Relaxed structures from a DFT study of interstitial H in amorphous In-Zn oxide (In:Zn = 1:1)

They can include metastable forms and reference structures, such as a clean host or a free molecule. Learned potentials proposed many of the starting structures, and made any amorphous part.

A periodic cell (HIn36O90Zn36, charge +1), relaxed in r2SCAN:
163
Lattice="12.7732 0 0 0 12.7732 0 0 0 12.7732" pbc="T T T"
O 10.918 9.505 0.046
O 2.015 0.324 0.317
O 8.913 5.266 0.266
Zn 9.891 6.942 0.337
O 5.152 8.786 0.254
O 7.196 0.933 0.407
Zn 1.845 9.488 0.397
Zn 3.54 11.903 0.391
O 4.166 3.018 0.524
Zn 6.646 11.85 0.504
O 0.93 7.826 0.572
In 0.172 12.047 0.67
O 11.875 4.143 1.005
O 8.29 8.017 1.048
Zn 0.002 2.467 1.087
O 6.144 5.69 1.117
O 3.138 5.816 1.112
In 9.235 9.942 1.109
Zn 9.078 1.08 1.22
Zn 5.754 1.953 1.171
Zn 12.069 8.666 1.41
O 3.134 10.357 1.515
O 4.512 0.445 1.721
O 9.239 12.01 1.679
O 12.192 0.787 1.814
O 0.401 10.315 1.773
O 9.188 2.937 1.881
O 1.664 3.262 1.851
Zn 7.731 4.422 1.886
Zn 4.73 4.59 1.895
O 11.041 7.078 1.9
In 2.71 1.441 2.059
Zn 1.965 7.011 2.07
In 4.952 9.6 2.25
Zn 6.996 7.07 2.263
Zn 11.993 5.4 2.426
O 6.49 11.146 2.429
O 6.174 3.222 2.625
O 5.477 7.869 3.164
O 0.877 5.905 3.304
O 9.433 9.522 3.305
Zn 5.081 12.313 3.318
O 8.132 5.912 3.401
In 1.952 10.501 3.35
O 1.808 0.016 3.508
In 8.447 11.436 3.476
O 2.267 8.299 3.559
In 10.099 3.123 3.747
In 9.938 7.121 3.708
In 2.017 4.197 3.764
O 4.018 4.921 3.751
In 12.456 0.191 3.895
O 4.023 10.748 3.893
O 3.074 2.325 4.016
O 10.861 5.026 4.07
In 5.063 2.888 4.34
O 11.718 8.183 4.329
O 10.572 12.096 4.318
O 11.784 2.094 4.409
In 4.16 6.973 4.509
In 11.05 10.075 4.733
O 0.276 10.916 4.693
O 5.016 0.686 4.858
In 0.769 7.418 4.929
O 8.804 2.1 4.983
Zn 7.733 5.838 5.381
O 8.089 11.901 5.396
In 2.706 0.791 5.455
Zn 9.653 0.472 5.638
O 1.254 3.845 5.632
O 5.853 6.356 5.725
O 9.462 6.753 5.773
Zn 4.253 10.559 5.764
O 2.548 6.563 5.878
Zn 6.358 12.613 5.943
O 4.293 8.637 6.046
Zn 10.871 5.375 6.1
Zn 7.612 2.905 6.215
In 12.499 2.661 6.316
O 5.554 3.221 6.26
O 0.667 0.807 6.433
O 5.987 10.755 6.549
Zn 0.946 10.881 6.538
O 2.775 11.649 6.507
O 12.534 6.319 6.626
O 10.042 9.834 6.623
O 1.004 8.88 6.692
Zn 8.049 10.366 6.739
Zn 5.967 8.046 6.756
O 7.694 4.668 6.984
O 10.892 3.691 7.091
O 7.054 1.194 7.191
In 1.522 5.183 7.194
In 5.38 5.035 7.341
Zn 9.512 7.971 7.256
O 3.396 1.622 7.36
In 2.889 8.146 7.441
O 10.268 0.171 7.457
O 7.617 8.435 7.591
Zn 10.739 11.074 7.99
In 12.612 7.871 8.128
In 5.345 1.846 8.187
O 3.368 4.676 8.151
O 12.711 11.199 8.189
Zn 2.948 12.665 8.229
Zn 0.054 0.455 8.322
O 0.808 3.488 8.415
In 8.504 0.532 8.498
O 5.066 6.938 8.485
H 3.419 10.455 8.509
Zn 5.862 10.82 8.465
O 7.813 11.308 8.473
Zn 2.652 2.878 8.674
O 1.705 6.87 8.683
Zn 10.499 2.994 8.837
O 10.675 7.568 8.781
O 4.761 12.377 8.787
Zn 7.785 4.196 8.905
O 5.821 3.782 9.037
O 2.99 9.718 8.97
O 8.696 2.51 9.328
In 7.025 7.613 9.506
O 1.634 0.02 9.606
O 11.766 1.577 9.56
O 8.271 5.801 9.847
In 3.431 6.093 9.765
O 10.377 10.814 9.914
O 5.978 9.587 9.95
Zn 10.181 6.038 10.08
O 0.11 8.809 10.141
In 0.957 10.805 10.08
O 6.124 1.436 10.26
O 3.401 2.158 10.332
In 0.078 3.582 10.37
In 8.218 10.656 10.409
O 10.863 4.201 10.515
O 8.722 -0.001 10.572
Zn 5.036 12.741 10.638
O 8.607 8.597 10.659
In 10.805 0.177 10.843
In 10.753 8.903 10.753
In 5.09 3.215 11.092
O 1.293 5.221 11.099
In 4.216 9.558 11.124
Zn 1.984 1.099 11.231
O 3.169 7.651 11.217
In 7.929 1.814 11.33
O 4.063 4.992 11.391
O 6.324 6.974 11.381
In 0.703 7.161 11.384
O 11.205 6.947 11.537
O 12.454 11.929 11.489
O 2.349 10.496 11.624
Zn 7.426 5.431 11.775
O 6.979 3.558 11.948
O 0.931 2.612 11.992
O 5.021 11.521 12.017
O 9.978 1.701 12.236
Zn 7.094 8.561 12.339
O 7.738 10.483 12.452
In 10.23 3.748 12.657
In 2.397 4.159 12.687
In 4.628 6.719 12.651

A periodic cell (HIn36O90Zn36, charge +1), relaxed in HSE06:
163
Lattice="12.7732 0 0 0 12.7732 0 0 0 12.7732" pbc="T T T"
O 10.889 9.478 0.049
O 2.021 0.328 0.315
O 8.937 5.264 0.274
O 5.149 8.78 0.278
O 7.17 0.947 0.397
O 4.225 3.073 0.437
Zn 9.877 6.962 0.357
Zn 1.851 9.496 0.388
Zn 3.551 11.916 0.421
Zn 6.657 11.849 0.511
O 0.935 7.834 0.558
In 0.196 12.05 0.639
O 11.857 4.109 1.018
Zn 0.045 2.475 1.054
O 6.154 5.696 1.124
O 3.157 5.825 1.086
O 8.281 8.041 1.06
In 9.23 9.954 1.11
Zn 9.034 1.093 1.218
Zn 5.721 1.96 1.169
Zn 12.07 8.665 1.396
O 3.128 10.361 1.522
O 0.398 10.332 1.749
O 9.179 12.014 1.689
O 4.466 0.482 1.752
O 12.246 0.781 1.794
O 1.714 3.248 1.841
O 9.176 2.939 1.909
Zn 7.73 4.431 1.904
Zn 4.735 4.6 1.891
O 11.041 7.074 1.913
In 2.644 1.394 2.118
Zn 1.964 6.998 2.058
Zn 6.983 7.083 2.273
In 4.928 9.587 2.261
Zn 11.981 5.386 2.42
O 6.453 11.136 2.433
O 6.142 3.217 2.636
O 5.439 7.862 3.175
O 0.875 5.885 3.286
O 9.424 9.542 3.295
In 1.923 10.485 3.345
Zn 5.041 12.297 3.319
O 8.132 5.936 3.41
O 2.194 8.314 3.54
In 8.415 11.415 3.476
O 1.784 12.772 3.539
O 3.998 4.916 3.749
In 9.947 7.086 3.719
In 10.112 3.097 3.752
In 2.016 4.192 3.759
In 12.429 0.167 3.856
O 3.988 10.727 3.897
O 3.044 2.312 4.048
O 10.855 5 4.07
In 5.034 2.863 4.334
O 11.686 8.178 4.342
O 10.561 12.087 4.304
O 11.8 2.07 4.397
In 4.175 6.945 4.537
In 11.025 10.072 4.732
O 0.247 10.917 4.682
O 4.995 0.67 4.859
In 0.736 7.404 4.901
O 8.825 2.099 4.994
Zn 7.739 5.844 5.398
O 8.067 11.886 5.382
In 2.706 0.783 5.486
Zn 9.636 0.445 5.634
O 1.243 3.875 5.624
O 5.851 6.342 5.734
O 2.517 6.592 5.843
O 9.476 6.738 5.781
Zn 4.254 10.547 5.763
Zn 6.347 12.612 5.954
Zn 10.885 5.36 6.109
O 4.286 8.62 6.078
Zn 7.605 2.883 6.213
O 5.57 3.209 6.225
In 12.519 2.658 6.287
O 0.7 0.84 6.482
Zn 0.919 10.905 6.532
O 2.765 11.646 6.518
O 12.548 6.314 6.627
O 10.038 9.845 6.619
O 5.968 10.765 6.569
O 0.923 8.89 6.671
Zn 5.942 7.999 6.823
Zn 8.027 10.365 6.757
O 7.697 4.649 6.984
O 10.939 3.673 7.097
O 7.048 1.183 7.206
In 1.541 5.195 7.186
Zn 9.51 7.982 7.249
In 5.419 4.997 7.332
O 3.421 1.63 7.37
In 2.793 8.205 7.374
O 10.239 0.166 7.459
O 7.619 8.442 7.599
Zn 10.74 11.084 7.993
O 3.399 4.724 8.12
In 12.608 7.846 8.131
In 5.355 1.817 8.216
O 12.713 11.214 8.203
Zn 2.96 12.679 8.24
Zn 0.089 0.464 8.357
O 0.85 3.532 8.447
In 8.498 0.529 8.505
O 5.203 6.879 8.509
H 3.368 10.459 8.457
Zn 5.855 10.819 8.487
O 7.805 11.314 8.496
Zn 2.695 2.922 8.671
O 1.735 6.888 8.652
Zn 10.524 2.97 8.841
O 10.684 7.559 8.773
O 4.763 12.381 8.807
Zn 7.79 4.186 8.912
O 2.939 9.727 8.915
O 5.827 3.748 9.017
O 8.714 2.499 9.319
In 7.06 7.611 9.524
O 1.651 0.003 9.629
O 11.781 1.571 9.581
In 3.507 6.167 9.712
O 8.286 5.797 9.845
O 10.377 10.803 9.916
O 5.967 9.579 9.965
Zn 10.191 6.03 10.078
O 0.107 8.792 10.141
In 0.965 10.792 10.072
O 6.14 1.433 10.271
O 3.444 2.153 10.313
In 0.098 3.617 10.377
In 8.24 10.661 10.409
O 10.885 4.196 10.523
O 8.747 0.004 10.572
O 8.619 8.61 10.653
In 10.751 8.905 10.748
Zn 5.029 12.76 10.655
In 10.81 0.189 10.846
In 5.109 3.241 11.081
Zn 2.016 1.12 11.222
O 1.257 5.242 11.153
O 3.247 7.667 11.188
In 4.239 9.567 11.155
In 7.931 1.81 11.322
O 4.059 5.016 11.326
O 6.359 6.985 11.401
In 0.643 7.151 11.403
O 11.192 6.959 11.538
O 12.433 11.907 11.484
O 2.356 10.478 11.602
Zn 7.458 5.438 11.776
O 7.011 3.568 11.891
O 0.972 2.636 11.971
O 5.016 11.535 12.035
O 9.964 1.709 12.242
Zn 7.091 8.581 12.349
O 7.752 10.495 12.441
In 4.648 6.713 12.624
In 10.226 3.743 12.659
In 2.439 4.171 12.661

A periodic cell (HIn36O90Zn36, charge -1), relaxed in r2SCAN:
163
Lattice="12.7732 0 0 0 12.7732 0 0 0 12.7732" pbc="T T T"
O 10.99 9.616 0.041
In 2.463 4.146 0.061
O 9.022 5.23 0.138
O 5.143 8.809 0.173
O 1.953 0.346 0.347
Zn 9.911 6.929 0.335
Zn 3.477 11.91 0.345
O 7.129 0.906 0.37
O 4.273 3.102 0.406
Zn 6.57 11.825 0.387
Zn 1.876 9.497 0.46
O 0.989 7.855 0.585
In 0.138 11.972 0.66
Zn 0.083 2.424 1.011
O 8.297 8 0.991
Zn 5.643 1.866 1.146
O 6.198 5.664 1.092
In 9.242 9.915 1.055
Zn 9.005 1.019 1.167
O 3.281 5.874 1.166
Zn 7.524 4.13 1.33
Zn 12.095 8.644 1.367
O 11.594 3.797 1.496
O 3.159 10.386 1.545
O 9.257 11.977 1.625
O 4.415 0.434 1.743
O 9.009 2.872 1.749
O 12.267 0.746 1.824
O 0.406 10.299 1.835
O 1.707 3.227 1.911
O 11.083 7.057 1.892
Zn 4.776 4.649 1.964
Zn 1.993 7.007 2.069
In 2.587 1.333 2.183
In 4.964 9.55 2.208
Zn 7.033 7.004 2.278
Zn 12.035 5.402 2.442
O 6.476 11.128 2.35
O 6.09 3.145 2.569
O 5.411 7.79 3.107
O 0.918 5.874 3.273
O 9.457 9.506 3.258
Zn 5.088 12.273 3.29
In 1.971 10.461 3.392
In 8.445 11.401 3.412
In 10.16 3.151 3.478
O 8.18 6.143 3.529
O 2.273 8.287 3.602
O 1.803 12.707 3.598
O 4.054 4.85 3.794
In 10.01 7.106 3.756
In 12.444 0.141 3.892
In 2.036 4.205 3.892
O 4.07 10.69 3.873
O 3.024 2.276 4.098
O 10.879 5.008 4.103
O 10.556 12.053 4.248
In 5.042 2.81 4.313
O 11.706 2.028 4.377
O 11.771 8.158 4.354
In 4.127 6.953 4.558
In 11.042 10.048 4.707
O 0.258 10.864 4.71
O 5.029 0.636 4.839
O 8.842 2.154 4.808
In 0.808 7.366 4.99
O 8.062 11.888 5.315
Zn 7.79 5.92 5.419
Zn 9.623 0.515 5.497
In 2.688 0.76 5.564
O 1.186 3.737 5.7
O 5.857 6.362 5.709
Zn 4.334 10.539 5.716
O 2.491 6.328 5.752
O 9.567 6.737 5.866
Zn 6.383 12.627 5.957
Zn 7.669 2.896 6.084
Zn 10.891 5.306 6.131
O 4.253 8.609 6.121
O 5.577 3.159 6.223
In 12.386 2.562 6.281
O 0.639 0.751 6.4
Zn 0.857 10.898 6.545
O 2.761 11.534 6.457
O 12.589 6.25 6.642
O 10.056 9.864 6.596
O 5.993 10.777 6.58
Zn 8.059 10.382 6.715
Zn 5.955 8.004 6.81
O 0.959 8.835 6.812
O 7.715 4.633 6.914
O 7.151 1.228 7.147
O 10.933 3.675 7.196
O 10.235 0.151 7.289
In 5.435 4.975 7.267
In 1.523 5.078 7.263
Zn 9.58 8.024 7.265
O 3.43 1.509 7.417
O 7.658 8.471 7.533
In 2.89 8.783 7.63
Zn 10.773 11.125 7.947
In 5.417 1.827 8.167
O 3.4 4.67 8.163
O 12.723 11.237 8.207
Zn 0.174 0.486 8.349
In 12.656 7.654 8.252
Zn 3.112 12.271 8.293
H 2.606 7.249 8.433
O 7.854 11.337 8.432
In 8.595 0.56 8.469
O 5.419 6.819 8.485
Zn 5.87 10.871 8.507
O 0.89 3.352 8.55
Zn 2.694 2.714 8.741
Zn 7.865 4.173 8.814
O 10.674 7.609 8.82
O 4.947 12.52 8.787
Zn 10.647 2.96 8.98
O 5.875 3.792 9.009
O 3.055 10.215 9.096
O 8.762 2.529 9.356
O 0.845 6.095 9.379
O 11.658 1.375 9.465
In 7.168 7.62 9.474
O 1.72 0.051 9.582
In 3.697 6.224 9.602
O 8.372 5.778 9.775
O 6.023 9.57 9.931
O 10.38 10.816 9.884
Zn 10.265 6.055 10.122
O 0.199 8.844 10.124
In 1.05 10.827 10.062
O 6.146 1.545 10.315
O 3.499 2.019 10.427
In 0.297 4.114 10.405
In 8.211 10.66 10.365
O 10.975 4.21 10.577
O 8.703 12.76 10.551
Zn 4.749 0.285 10.652
O 8.649 8.613 10.665
In 10.824 8.938 10.745
In 10.8 0.097 10.835
In 4.193 9.689 11.029
In 5.126 3.304 11.094
O 3.207 7.686 11.099
Zn 1.838 1.129 11.221
In 7.943 1.81 11.319
O 3.962 5.037 11.282
O 6.37 6.934 11.338
In 0.878 7.195 11.338
O 12.507 11.936 11.464
Zn 7.573 5.447 11.618
O 11.199 7.021 11.565
O 2.333 10.538 11.721
O 0.882 2.661 11.93
O 4.953 11.647 11.909
O 7.05 3.601 12.038
O 0.949 5.273 12.019
O 9.986 1.646 12.217
Zn 7.088 8.557 12.296
O 7.726 10.479 12.414
In 10.332 3.676 12.643
In 4.661 6.726 12.59

A periodic cell (HIn36O90Zn36, charge -1), relaxed in HSE06:
163
Lattice="12.7732 0 0 0 12.7732 0 0 0 12.7732" pbc="T T T"
O 10.96 9.612 0.039
In 2.483 4.146 0.055
O 9.015 5.213 0.145
O 5.124 8.797 0.185
O 1.962 0.353 0.34
O 7.118 0.915 0.362
O 4.282 3.107 0.372
Zn 9.882 6.93 0.356
Zn 6.575 11.825 0.395
Zn 3.481 11.911 0.357
Zn 1.872 9.515 0.473
O 1.004 7.857 0.555
In 0.165 11.986 0.645
Zn 0.1 2.439 0.999
O 8.277 8.024 0.994
Zn 5.624 1.867 1.148
O 6.204 5.666 1.106
In 9.232 9.923 1.054
Zn 8.989 1.027 1.162
O 3.291 5.873 1.155
Zn 7.53 4.121 1.322
Zn 12.094 8.627 1.306
O 11.615 3.819 1.431
O 3.159 10.394 1.557
O 9.202 11.977 1.637
O 4.392 0.448 1.759
O 12.292 0.745 1.805
O 9.019 2.869 1.784
O 0.408 10.312 1.807
O 1.734 3.217 1.907
O 11.073 7.063 1.908
Zn 4.78 4.657 1.976
Zn 1.981 6.994 2.058
In 2.563 1.316 2.2
In 4.942 9.539 2.217
Zn 7.026 7.019 2.291
Zn 12.019 5.396 2.434
O 6.447 11.107 2.356
O 6.063 3.14 2.578
O 5.377 7.787 3.119
O 0.913 5.859 3.268
O 9.453 9.525 3.253
Zn 5.049 12.253 3.291
In 1.949 10.455 3.388
In 8.415 11.377 3.412
In 10.145 3.135 3.507
O 8.182 6.194 3.552
O 2.228 8.294 3.589
O 1.778 12.702 3.601
O 4.033 4.846 3.802
In 10.024 7.094 3.774
In 12.426 0.134 3.86
In 2.032 4.198 3.881
O 4.04 10.67 3.884
O 3.003 2.262 4.112
O 10.866 4.99 4.095
O 10.559 12.052 4.242
O 11.727 2.029 4.348
In 5.015 2.789 4.309
O 11.752 8.157 4.392
In 4.125 6.943 4.579
In 11.03 10.051 4.703
O 0.244 10.86 4.706
O 5.022 0.628 4.832
O 8.86 2.147 4.836
In 0.801 7.366 4.983
O 8.048 11.877 5.301
Zn 7.794 5.933 5.436
Zn 9.61 0.482 5.504
In 2.677 0.761 5.58
O 1.188 3.773 5.695
O 5.847 6.356 5.717
Zn 4.32 10.53 5.728
O 2.485 6.363 5.756
O 9.579 6.725 5.879
Zn 6.375 12.623 5.958
Zn 7.657 2.878 6.091
Zn 10.91 5.306 6.137
In 12.403 2.577 6.238
O 5.585 3.151 6.195
O 4.245 8.606 6.152
O 0.651 0.792 6.422
Zn 0.862 10.88 6.543
O 2.752 11.552 6.457
O 12.603 6.258 6.643
O 10.053 9.873 6.588
O 5.983 10.781 6.587
Zn 8.05 10.387 6.731
Zn 5.948 7.988 6.829
O 0.963 8.827 6.832
O 7.707 4.622 6.912
O 7.136 1.216 7.163
O 10.967 3.661 7.184
O 10.203 0.136 7.304
In 5.45 4.95 7.251
In 1.531 5.098 7.265
Zn 9.581 8.034 7.26
O 3.445 1.519 7.414
O 7.657 8.47 7.539
In 2.88 8.753 7.649
Zn 10.775 11.124 7.957
O 3.416 4.699 8.142
In 5.413 1.811 8.177
O 12.728 11.237 8.205
In 12.647 7.657 8.253
Zn 3.108 12.26 8.3
Zn 0.186 0.482 8.355
In 8.581 0.56 8.478
O 5.468 6.786 8.486
H 2.623 7.228 8.467
Zn 5.871 10.867 8.518
O 7.846 11.338 8.456
O 0.919 3.398 8.575
Zn 2.711 2.739 8.726
Zn 7.858 4.169 8.815
O 10.68 7.618 8.816
O 4.94 12.515 8.792
Zn 10.664 2.948 8.974
O 5.865 3.769 8.993
O 3.036 10.201 9.09
O 8.77 2.525 9.349
O 0.834 6.126 9.366
O 11.661 1.361 9.466
In 7.179 7.625 9.482
O 1.723 0.041 9.597
In 3.775 6.213 9.596
O 8.367 5.776 9.776
O 5.992 9.55 9.932
O 10.389 10.804 9.896
Zn 10.261 6.059 10.127
O 0.202 8.844 10.137
In 1.046 10.826 10.063
O 6.161 1.541 10.31
O 3.521 2.023 10.41
In 0.311 4.156 10.409
In 8.243 10.666 10.368
O 8.724 12.765 10.549
O 10.997 4.21 10.572
Zn 4.769 0.28 10.653
O 8.643 8.628 10.65
In 10.806 0.103 10.832
In 10.826 8.925 10.753
In 4.188 9.688 11.03
In 5.137 3.295 11.088
O 3.234 7.675 11.076
Zn 1.859 1.157 11.212
In 7.946 1.808 11.313
O 4.01 5.044 11.271
O 6.377 6.941 11.343
In 0.997 7.224 11.299
O 12.489 11.925 11.471
Zn 7.576 5.447 11.616
O 11.138 7.026 11.579
O 2.333 10.519 11.71
O 0.911 2.695 11.92
O 4.947 11.647 11.917
O 7.054 3.594 12.021
O 1.026 5.306 11.976
O 9.972 1.663 12.212
Zn 7.075 8.578 12.291
O 7.733 10.49 12.402
In 10.333 3.685 12.622
In 4.682 6.717 12.594

A periodic cell (HIn36O90Zn36, charge +1), relaxed in r2SCAN:
163
Lattice="12.7732 0 0 0 12.7732 0 0 0 12.7732" pbc="T T T"
O 10.929 9.503 0.075
O 8.912 5.225 0.23
O 5.125 8.83 0.191
O 1.975 0.289 0.356
O 7.203 0.935 0.444
O 4.227 3.08 0.448
Zn 3.5 11.865 0.435
Zn 9.746 6.938 0.48
Zn 1.792 9.455 0.464
Zn 6.617 11.865 0.457
O 0.888 7.787 0.634
In 0.118 12.022 0.679
O 11.944 4.203 0.959
Zn 0.026 2.489 1.089
O 6.148 5.659 1.146
O 3.149 5.872 1.074
O 8.21 8.046 1.079
In 9.216 9.944 1.103
Zn 9.12 1.059 1.213
Zn 5.669 1.868 1.162
Zn 7.561 4.139 1.431
Zn 12.028 8.69 1.532
O 3.11 10.325 1.549
O 9.288 12.001 1.67
O 4.439 0.43 1.751
O 12.221 0.808 1.827
O 9.21 2.923 1.826
O 0.376 10.312 1.816
O 1.711 3.253 1.861
Zn 4.717 4.574 1.911
O 11.026 7.072 1.932
In 2.615 1.366 2.143
Zn 1.981 7.003 2.124
In 4.956 9.58 2.228
Zn 6.995 6.99 2.344
O 6.494 11.143 2.392
Zn 11.986 5.395 2.462
O 6.144 3.15 2.579
O 5.376 7.799 3.096
O 0.88 5.884 3.318
O 9.465 9.542 3.302
Zn 5.097 12.287 3.321
In 1.952 10.492 3.398
In 8.464 11.45 3.463
O 8.175 6.112 3.556
O 2.227 8.318 3.584
O 1.781 12.745 3.561
In 10.054 3.146 3.729
O 4.032 4.873 3.745
In 2.024 4.19 3.806
In 9.976 7.143 3.796
In 12.439 0.193 3.921
O 4.055 10.712 3.881
O 3.042 2.285 4.063
O 10.873 5.012 4.1
In 5.051 2.839 4.315
O 11.759 8.192 4.342
O 10.56 12.104 4.324
O 11.745 2.098 4.406
In 4.152 6.955 4.551
O 0.252 10.908 4.721
O 5.034 0.667 4.849
In 11.046 10.082 4.753
O 8.776 2.079 4.935
In 0.794 7.412 4.989
O 8.084 11.889 5.385
In 2.703 0.774 5.543
Zn 7.79 5.902 5.454
Zn 9.639 0.476 5.644
O 1.247 3.802 5.657
O 5.866 6.363 5.727
Zn 4.28 10.52 5.744
O 2.536 6.49 5.796
O 9.564 6.741 5.892
Zn 6.368 12.614 5.954
O 4.254 8.608 6.132
Zn 7.593 2.881 6.167
O 5.547 3.178 6.238
Zn 10.92 5.35 6.156
In 12.482 2.63 6.314
O 0.645 0.779 6.442
O 2.756 11.578 6.434
O 10.055 9.857 6.642
O 5.982 10.759 6.561
Zn 0.896 10.889 6.561
O 12.586 6.278 6.712
Zn 8.044 10.358 6.734
Zn 5.954 8.023 6.798
O 0.972 8.88 6.77
O 7.697 4.634 6.962
O 10.905 3.662 7.126
O 7.076 1.206 7.193
In 1.617 5.165 7.181
In 5.431 4.994 7.297
Zn 9.564 8.013 7.31
O 3.402 1.476 7.428
O 10.262 0.203 7.461
O 7.64 8.439 7.573
In 2.882 8.489 7.634
Zn 10.753 11.114 7.994
O 3.429 4.566 8.121
In 5.352 1.82 8.2
In 12.686 7.778 8.236
O 12.718 11.194 8.245
Zn 3.086 12.204 8.286
Zn 0.199 0.448 8.372
O 0.884 3.471 8.444
In 8.502 0.539 8.514
O 5.212 6.875 8.5
Zn 5.859 10.871 8.475
O 7.843 11.318 8.451
O 1.885 6.901 8.645
Zn 2.671 2.733 8.687
O 10.712 7.565 8.846
O 4.896 12.479 8.839
Zn 10.532 2.945 8.858
Zn 7.806 4.149 8.86
O 5.844 3.783 9.046
O 2.995 10.037 9.051
O 8.729 2.51 9.371
In 7.056 7.627 9.497
O 11.827 1.559 9.58
In 3.565 6.036 9.643
O 1.729 12.749 9.62
O 8.264 5.78 9.792
O 6.064 9.621 9.944
O 10.376 10.811 9.918
Zn 10.158 6.006 10.024
In 1.045 10.727 10.074
O 6.162 1.519 10.339
O 0.14 8.644 10.286
O 3.488 2.052 10.407
In 0.111 3.53 10.362
In 8.196 10.666 10.392
O 10.914 4.218 10.51
O 8.741 12.767 10.583
Zn 4.755 0.283 10.68
O 8.608 8.605 10.665
In 10.832 0.138 10.825
In 10.739 8.924 10.775
H 2.497 8.074 10.861
O 3.407 7.767 10.984
In 4.284 9.805 11.034
In 5.144 3.277 11.129
O 1.238 5.228 11.162
Zn 1.95 1.036 11.26
In 7.954 1.799 11.369
O 4.059 5.055 11.366
O 6.354 6.962 11.384
O 12.49 11.902 11.476
O 10.942 6.914 11.619
Zn 7.511 5.441 11.655
In 0.233 6.91 11.667
O 2.338 10.415 11.701
O 0.974 2.599 11.998
O 4.965 11.683 11.971
O 7.045 3.581 12.084
O 10.021 1.694 12.224
Zn 7.078 8.585 12.326
O 7.724 10.5 12.441
In 10.286 3.747 12.642
In 2.417 4.163 12.7
In 4.706 6.732 12.689

A periodic cell (HIn36O90Zn36, charge +1), relaxed in HSE06:
163
Lattice="12.7732 0 0 0 12.7732 0 0 0 12.7732" pbc="T T T"
O 10.903 9.486 0.067
O 8.931 5.222 0.226
O 5.106 8.813 0.207
O 1.983 0.31 0.357
O 7.175 0.938 0.418
O 4.253 3.116 0.399
Zn 9.752 6.944 0.489
Zn 1.794 9.47 0.476
Zn 3.506 11.887 0.459
Zn 6.626 11.854 0.47
O 0.886 7.803 0.626
In 0.151 12.038 0.657
O 11.909 4.164 0.987
Zn 0.063 2.499 1.082
O 6.157 5.665 1.147
O 3.165 5.884 1.053
O 8.209 8.061 1.072
In 9.211 9.947 1.095
Zn 9.073 1.058 1.204
Zn 5.64 1.868 1.153
Zn 7.55 4.125 1.406
Zn 12.025 8.697 1.506
O 3.108 10.343 1.559
O 9.211 11.995 1.677
O 4.405 0.457 1.779
O 12.249 0.802 1.808
O 9.19 2.915 1.837
O 0.367 10.339 1.798
O 1.746 3.252 1.871
Zn 4.727 4.573 1.903
O 11.025 7.078 1.949
Zn 1.97 6.993 2.111
In 2.579 1.354 2.188
In 4.924 9.562 2.241
Zn 6.992 7.005 2.348
O 6.454 11.119 2.395
Zn 11.973 5.387 2.462
O 6.123 3.132 2.579
O 5.35 7.796 3.116
O 0.876 5.867 3.294
O 9.464 9.55 3.289
Zn 5.055 12.265 3.325
In 1.925 10.491 3.394
In 8.431 11.412 3.464
O 8.174 6.17 3.581
O 2.157 8.344 3.556
O 1.754 12.738 3.578
In 10.053 3.123 3.721
O 4.041 4.847 3.734
In 2.036 4.209 3.829
In 9.991 7.122 3.814
In 12.408 0.166 3.875
O 4.021 10.687 3.892
O 3.02 2.276 4.097
O 10.857 4.983 4.099
In 5.033 2.808 4.304
O 10.545 12.085 4.305
O 11.734 2.06 4.39
O 11.738 8.184 4.384
In 4.176 6.911 4.569
O 0.226 10.909 4.717
In 11.028 10.076 4.752
O 5.022 0.647 4.85
O 8.789 2.076 4.936
In 0.792 7.412 4.967
O 8.062 11.864 5.371
Zn 7.804 5.917 5.475
Zn 9.622 0.449 5.629
In 2.695 0.772 5.571
O 1.222 3.804 5.656
O 2.505 6.41 5.677
O 5.867 6.357 5.742
Zn 4.267 10.491 5.748
O 9.586 6.726 5.91
Zn 6.354 12.597 5.965
Zn 7.588 2.861 6.159
O 5.561 3.168 6.204
Zn 10.945 5.339 6.162
O 4.212 8.573 6.178
In 12.474 2.613 6.272
O 2.749 11.58 6.449
O 0.667 0.807 6.486
O 10.056 9.863 6.641
O 5.961 10.742 6.577
Zn 0.88 10.905 6.557
O 12.612 6.28 6.713
Zn 5.928 8.001 6.841
O 0.962 8.882 6.771
Zn 8.032 10.351 6.751
O 7.698 4.617 6.955
O 10.947 3.648 7.134
O 7.069 1.19 7.2
In 1.632 5.169 7.161
In 5.461 4.962 7.281
Zn 9.573 8.018 7.309
O 3.422 1.488 7.434
O 10.238 0.196 7.454
O 7.64 8.435 7.577
In 2.844 8.579 7.67
Zn 10.759 11.122 7.998
O 3.455 4.602 8.079
In 5.362 1.806 8.209
In 12.7 7.764 8.229
O 12.727 11.206 8.258
Zn 3.088 12.22 8.302
Zn 0.218 0.461 8.401
In 8.501 0.537 8.513
O 0.923 3.528 8.493
O 5.294 6.834 8.51
Zn 5.86 10.87 8.494
O 7.838 11.321 8.466
O 1.928 6.924 8.612
Zn 2.697 2.767 8.679
O 10.738 7.561 8.84
O 4.902 12.483 8.845
Zn 10.556 2.93 8.867
Zn 7.814 4.148 8.858
O 5.846 3.762 9.027
O 2.987 10.082 9.075
O 8.74 2.504 9.359
In 7.083 7.63 9.507
O 11.835 1.557 9.602
In 3.62 6.062 9.597
O 1.736 12.754 9.648
O 8.281 5.779 9.791
O 10.377 10.807 9.921
Zn 10.172 6.007 10.033
O 6.05 9.614 9.963
In 1.042 10.746 10.087
O 6.172 1.528 10.335
O 0.144 8.645 10.27
O 3.514 2.064 10.396
In 0.129 3.578 10.38
In 8.215 10.669 10.39
O 10.929 4.213 10.523
O 8.621 8.618 10.645
O 8.756 12.772 10.573
Zn 4.782 0.283 10.683
In 10.831 0.151 10.826
H 2.529 8.07 10.827
In 10.742 8.924 10.763
O 3.44 7.779 10.944
In 5.153 3.292 11.111
In 4.288 9.812 11.065
O 1.218 5.256 11.215
Zn 1.979 1.076 11.26
O 4.064 5.073 11.322
In 7.953 1.798 11.355
O 6.375 6.97 11.39
O 12.462 11.891 11.482
O 10.956 6.931 11.616
Zn 7.534 5.447 11.651
In 0.237 6.947 11.662
O 2.332 10.404 11.698
O 1.002 2.634 11.992
O 4.955 11.687 11.985
O 7.056 3.584 12.059
O 9.997 1.698 12.223
Zn 7.066 8.599 12.33
O 7.73 10.502 12.426
In 10.279 3.733 12.646
In 2.44 4.181 12.697
In 4.722 6.718 12.667
